Relaxed crystal structures

BaY2O2 (I4/mmm), relaxed in r2SCAN+rVV10:
{"group": "I4/mmm", "cell": {"a": 3.961, "c": 18.321}, "sites": [["Ba", "2a", 0, 0, 0], ["Y", "4e", 0, 0, 0.3063], ["O", "4d", 0, 0.5, 0.25]]}

Li2YSi2 (I4/mmm), relaxed in r2SCAN+rVV10:
{"group": "I4/mmm", "cell": {"a": 3.99, "c": 11.278}, "sites": [["Li", "4d", 0, 0.5, 0.25], ["Y", "2a", 0, 0, 0], ["Si", "4e", 0, 0, 0.3974]]}

YCo2Si2 (I4/mmm), relaxed in r2SCAN+rVV10:
{"group": "I4/mmm", "cell": {"a": 3.842, "c": 9.71}, "sites": [["Y", "2a", 0, 0, 0], ["Co", "4d", 0, 0.5, 0.25], ["Si", "4e", 0, 0, 0.3706]]}

CaY2O2 (I4/mmm), relaxed in r2SCAN+rVV10:
{"group": "I4/mmm", "cell": {"a": 3.898, "c": 17.145}, "sites": [["Ca", "2a", 0, 0, 0], ["Y", "4e", 0, 0, 0.3123], ["O", "4d", 0, 0.5, 0.25]]}

YCo2Ge2 (I4/mmm), relaxed in r2SCAN+rVV10:
{"group": "I4/mmm", "cell": {"a": 3.989, "c": 9.818}, "sites": [["Y", "2a", 0, 0, 0], ["Co", "4d", 0, 0.5, 0.25], ["Ge", "4e", 0, 0, 0.3696]]}

YCo2Ge2 (I4/mmm), relaxed in PBEsol:
{"group": "I4/mmm", "cell": {"a": 3.901, "c": 10.018}, "sites": [["Y", "2a", 0, 0, 0], ["Co", "4d", 0, 0.5, 0.25], ["Ge", "4e", 0, 0, 0.3723]]}

YFe2Si2 (I4/mmm), relaxed in r2SCAN+rVV10:
{"group": "I4/mmm", "cell": {"a": 3.851, "c": 10.432}, "sites": [["Y", "2a", 0, 0, 0], ["Fe", "4d", 0, 0.5, 0.25], ["Si", "4e", 0, 0, 0.3857]]}

YNi2Si2 (I4/mmm), relaxed in r2SCAN+rVV10:
{"group": "I4/mmm", "cell": {"a": 3.936, "c": 9.48}, "sites": [["Y", "2a", 0, 0, 0], ["Ni", "4d", 0, 0.5, 0.25], ["Si", "4e", 0, 0, 0.3721]]}
